Relaxed surfaces of RbCl5Hf4 (P2/c)

Miller indices refer to the conventional cell with roughly a = 12.6 Å, b = 6.6 Å, c = 6.0 Å, beta = 104.3°. A slab's termination, or an adsorbate's site, needn't be the most stable one. Unless it was free, the lattice is the bulk crystal's, which may come from another functional.

A (12-1) slab (50 Cl, 40 Hf and 10 Rb atoms), relaxed in r2SCAN+rVV10 with the first 40 atoms held:
100
Lattice="13.686 0 0 -2.5387 12.215 0 0 0 29.5944" pbc="T T F"
Hf -1.44 7.787 12.262
Hf 1.981 7.785 12.26
Hf 5.404 7.785 12.263
Hf 8.824 7.787 12.261
Cl 1.088 0.582 12.639
Rb 7.931 0.582 12.639
Cl 0.271 9.621 13.007
Cl 3.687 9.62 12.998
Cl 7.105 9.623 13.014
Cl 10.52 9.622 13.001
Cl 0.172 3.925 13.72
Cl 3.589 3.924 13.711
Cl 7.026 3.923 13.716
Cl 10.44 3.921 13.704
Cl 5.31 0.748 14.078
Rb 12.153 0.748 14.079
Hf 1.878 5.76 14.457
Hf 5.299 5.757 14.455
Hf 8.721 5.757 14.457
Hf 12.142 5.76 14.455
Hf 0.161 8.117 15.14
Hf 3.581 8.12 15.138
Hf 7.003 8.12 15.139
Hf 10.424 8.117 15.137
Rb 2.687 0.914 15.515
Cl 9.531 0.914 15.516
Cl -1.556 9.952 15.875
Cl 1.862 9.956 15.891
Cl 5.276 9.954 15.878
Cl 8.713 9.953 15.884
Cl 1.782 4.255 16.593
Cl 5.197 4.254 16.581
Cl 8.615 4.258 16.597
Cl 12.031 4.257 16.588
Cl 0.067 1.08 16.955
Rb 6.91 1.081 16.956
Hf 0.056 6.09 17.332
Hf 3.478 6.09 17.334
Hf 6.898 6.092 17.332
Hf 10.321 6.093 17.334
Cl 3.679 4.136 7.182
Cl 7.131 3.714 7.386
Cl 10.539 3.842 7.399
Cl 0.258 3.634 7.51
Rb 9.154 0.935 8.343
Cl -0.073 11.731 8.367
Hf 1.921 5.202 8.701
Hf 5.46 5.18 8.693
Hf 8.741 5.194 8.713
Hf 12.317 5.204 8.724
Hf 0.27 7.505 9.365
Hf 7.103 7.456 9.405
Hf 10.528 7.455 9.536
Hf 3.699 7.473 9.561
Rb -0.041 0.631 9.681
Cl 6.65 0.403 9.833
Cl 5.43 9.356 10.031
Cl 8.817 9.351 10.006
Cl -1.467 9.325 10.111
Cl 1.989 9.346 10.065
Cl 1.958 3.614 10.719
Cl 5.37 3.622 10.729
Cl 8.799 3.612 10.745
Cl 12.232 3.636 10.755
Cl 10.75 0.491 11.044
Rb 3.843 0.364 11.064
Hf 0.255 5.439 11.579
Hf 3.674 5.41 11.619
Hf 7.087 5.427 11.59
Hf 10.513 5.415 11.624
Hf -1.639 8.438 18.015
Hf 1.789 8.462 17.971
Hf 5.215 8.45 18.004
Hf 8.628 8.467 17.975
Rb 10.998 1.299 18.53
Cl 4.09 1.172 18.55
Cl 0.07 10.241 18.84
Cl 3.503 10.265 18.85
Cl 6.932 10.255 18.866
Cl 10.344 10.263 18.875
Cl 10.313 4.531 19.529
Cl 0.083 4.553 19.483
Cl 3.485 4.526 19.589
Cl 6.872 4.521 19.563
Cl 8.191 1.259 19.762
Rb 1.196 1.031 19.914
Hf 8.603 6.405 20.034
Hf 1.774 6.422 20.059
Hf 5.199 6.422 20.189
Hf 12.032 6.373 20.229
Hf -0.015 8.673 20.87
Hf 3.561 8.683 20.881
Hf 6.842 8.698 20.901
Hf 10.381 8.675 20.893
Cl 12.375 2.146 21.227
Rb 5.686 0.727 21.252
Cl -1.642 10.243 22.084
Cl 1.763 10.035 22.195
Cl 5.171 10.164 22.209
Cl 8.623 9.741 22.412
